Relaxed surfaces of SPoPb2 (R-3m)

Miller indices refer to the conventional cell with roughly a = 4.4 Å, c = 21.7 Å. A slab's termination, or an adsorbate's site, needn't be the most stable one. Unless it was free, the lattice is the bulk crystal's, which may come from another functional.

A (10-14) slab (10 Pb, 5 Po and 5 S atoms), relaxed in r2SCAN+rVV10:
20
Lattice="4.443 0 0 0 8.8633 0 0 0 27.2413" pbc="T T F"
Po 2.221 2.179 7.199
Pb 0 4.727 7.419
S 2.221 6.592 7.524
Pb 0 8.736 7.554
Pb 2.221 6.831 10.324
S 0 8.809 10.329
Pb 2.221 2.033 10.4
Po 0 4.391 10.534
Pb 0 0.233 13.416
S 2.221 2.227 13.621
Po 2.221 6.659 13.621
Pb 0 4.221 13.825
Po 0 0.063 16.707
Pb 2.221 2.422 16.842
S 0 4.508 16.913
Pb 2.221 6.487 16.917
Pb 0 4.581 19.687
S 2.221 6.726 19.717
Pb 0 8.591 19.822
Po 2.221 2.275 20.042

A (21-34) slab (16 Pb, 8 Po and 8 S atoms), relaxed in r2SCAN+rVV10 with the first 16 atoms held:
32
Lattice="7.6693 0 0 2.5739 11.4698 0 0 0 24.3736" pbc="T T F"
Pb 7.903 6.832 10.019
Pb 2.34 1.196 10.14
S 1.287 4.014 10.08
Po 6.409 9.749 10.08
Pb 9.19 10.846 11.424
Po 5.122 2.293 11.485
Pb 3.627 5.21 11.545
S 2.574 8.028 11.485
Pb 7.903 3.39 12.829
S 1.287 0.572 12.889
Po 6.409 6.307 12.889
Pb 4.914 9.224 12.95
Pb 9.19 7.404 14.233
S 2.574 4.586 14.294
Po 7.696 10.32 14.294
Pb 3.627 1.768 14.354
Po 3.601 1.601 7.215
Pb 8.046 10.172 7.478
Pb 2.387 4.527 7.632
S 8.992 7.517 7.605
Pb 6.242 2.562 8.586
Po 5.091 5.688 8.592
S 10.12 11.361 8.795
Pb 3.537 8.498 8.874
Pb 0.324 0.102 15.499
S 3.985 8.708 15.579
Po 6.439 2.911 15.782
Pb 5.288 6.038 15.788
Pb 1.474 4.072 16.742
S 2.538 1.082 16.769
Pb 6.058 9.897 16.896
Po 7.929 6.998 17.159

A (10-11) slab (16 Pb, 8 Po and 8 S atoms), relaxed in r2SCAN+rVV10:
32
Lattice="7.6693 0 0 2.5739 8.505 0 0 0 29.5742" pbc="T T F"
S 10.175 8.452 7.582
Pb 2.064 1.433 8.261
Pb 3.41 6.075 8.42
Po 6.26 7.323 8.829
Po 5.123 3.087 8.905
Pb 6.397 0.423 9.974
Pb 7.677 4.46 10.075
S 1.254 1.909 10.851
S 2.592 6.209 11.062
Pb 3.696 3.501 11.723
Pb 4.98 7.741 11.885
Po 6.452 4.992 12.85
Po 5.075 0.787 13.016
Pb 7.957 2.157 13.847
Pb 9.28 6.535 13.763
S 3.874 8.064 14.71
S 2.561 3.915 14.864
Pb 3.573 1.316 15.727
Pb 4.825 5.443 15.811
Po 6.455 2.687 16.559
Po 7.652 6.986 16.724
Pb 1.455 4.237 17.689
Pb 2.739 8.478 17.851
S 3.843 5.77 18.512
S 2.607 1.564 18.724
Pb 6.428 7.518 19.499
Pb 5.133 3.051 19.601
Po 6.407 0.386 20.669
Po 7.845 4.656 20.745
Pb 3.024 5.904 21.154
Pb 1.796 2.04 21.313
S 3.929 3.526 21.992

A (11-23) slab (28 Pb, 14 Po and 14 S atoms), relaxed in r2SCAN+rVV10:
56
Lattice="7.6693 0 0 2.5739 15.1742 0 0 0 29.2842" pbc="T T F"
Po 5.378 13.539 7.065
Pb 5.425 2.725 7.933
Pb 6.572 10.775 8.001
S 6.431 0.342 8.569
S 7.551 7.77 8.608
Pb 2.822 12.907 8.616
Pb 0.942 5.248 8.82
Po 3.813 9.75 9.099
Po 2.64 2.152 9.173
Pb 6.634 14.495 9.76
Pb 5.35 7.085 10.041
S 6.45 4.09 10.088
S 7.581 11.585 10.389
Pb 8.75 8.967 10.813
Pb 7.46 1.329 10.931
Po 2.421 6.011 11.424
Po 3.814 13.668 11.472
Pb 3.945 3.168 11.9
Pb 5.246 10.769 11.902
S 6.333 8.003 12.49
S 5.176 0.523 12.596
Pb 7.384 5.198 13.014
Pb 8.702 12.817 13.015
Po 1.399 2.4 13.683
Po 2.531 9.963 13.66
Pb 5.384 14.652 14.218
Pb 4.046 7.071 14.26
S 5.095 4.339 14.642
S 6.382 11.926 14.642
Pb 6.145 1.608 15.025
Pb 7.381 9.2 15.066
Po 1.122 6.279 15.602
Po 2.565 13.89 15.624
Pb 2.807 3.48 16.27
Pb 4.063 11.036 16.27
S 5.015 8.156 16.688
S 3.858 0.676 16.794
Pb 6.246 5.511 17.384
Pb 7.519 13.084 17.382
Po 8.951 10.185 17.812
Po 7.77 2.668 17.861
Pb 2.73 7.349 18.353
Pb 4.015 14.886 18.471
S 5.183 12.268 18.895
Pb 4.841 1.593 19.243
S 3.741 4.589 19.196
Pb 6.131 9.358 19.524
Po 7.551 6.527 20.111
Po 8.952 14.103 20.185
Pb 1.579 3.43 20.464
S 2.64 0.909 20.676
S 3.759 8.337 20.716
Pb 2.273 10.946 20.669
Pb 6.193 13.078 21.284
Pb 4.766 5.954 21.351
Po 7.386 10.314 22.219

A (10-17) slab (28 Pb, 14 Po and 14 S atoms), relaxed in r2SCAN+rVV10 with the first 26 atoms held:
56
Lattice="8.886 0 0 -2.2215 11.5258 0 0 0 31.3099" pbc="T T F"
Po 2.221 1.267 12.036
Po 6.664 1.267 12.036
Pb 2.221 10.514 12.821
Pb 6.664 10.514 12.821
S 0 8.529 13.242
S 4.443 8.529 13.242
Pb 2.221 6.543 13.663
Pb 6.664 6.543 13.663
Po 0 4.264 14.449
Po 4.443 4.264 14.449
Pb 2.221 1.986 15.234
Pb 6.664 1.986 15.234
S 0 0 15.655
S 4.443 0 15.655
Pb 0 9.54 16.076
Pb 4.443 9.54 16.076
Po 2.221 7.262 16.861
Po 6.664 7.262 16.861
Pb 0 4.983 17.647
Pb 4.443 4.983 17.647
S 2.221 2.997 18.068
S 6.664 2.997 18.068
Pb 0 1.012 18.489
Pb 4.443 1.012 18.489
Po 0 10.259 19.274
Po 4.443 10.259 19.274
Po -0.013 6.923 7.165
Pb 1.979 4.723 8.041
Pb 6.918 4.697 8.028
S 0.017 2.828 8.497
S 4.434 2.472 8.593
Pb 2.377 0.694 9.001
Pb 6.516 0.68 8.992
Po 2.244 9.786 9.513
Po 6.639 9.797 9.614
Pb -0.061 7.625 10.234
Pb 4.496 7.784 10.553
S 2.196 5.447 10.695
S 6.678 5.469 10.682
Pb 4.43 3.616 11.138
Pb 0.011 3.609 11.243
Pb 2.21 7.917 20.067
Pb 6.678 7.91 20.172
S 0.026 6.078 20.615
S 4.43 6.056 20.628
Pb 6.611 3.742 20.757
Pb 2.282 3.901 21.075
Po 4.469 1.729 21.696
Po -0.022 1.74 21.797
Pb -0.156 10.831 22.309
Pb 4.592 10.846 22.318
S 6.673 9.054 22.717
S 2.205 8.697 22.813
Pb 0.242 6.803 23.269
Pb 4.19 6.829 23.282
Po 2.235 4.603 24.145
